Relaxed crystal structures

Fe4Ge (I4/m), relaxed in r2SCAN:
{"group": "I4/m", "cell": {"a": 6.333, "c": 3.029}, "sites": [["Fe", "8h", 0.1934, 0.3941, 0], ["Ge", "2a", 0, 0, 0]]}

FeGe2 (I4/mcm), relaxed in revTPSS:
{"group": "I4/mcm", "cell": {"a": 5.825, "c": 4.853}, "sites": [["Fe", "4a", 0, 0, 0.25], ["Ge", "8h", 0.1561, 0.6561, 0]]}

Fe2Ge3 (R-3c), relaxed in r2SCAN:
{"group": "R-3c", "cell": {"a": 5.466, "c": 18.036}, "sites": [["Fe", "12c", 0, 0, 0.1696], ["Ge", "18e", 0.3549, 0, 0.25]]}
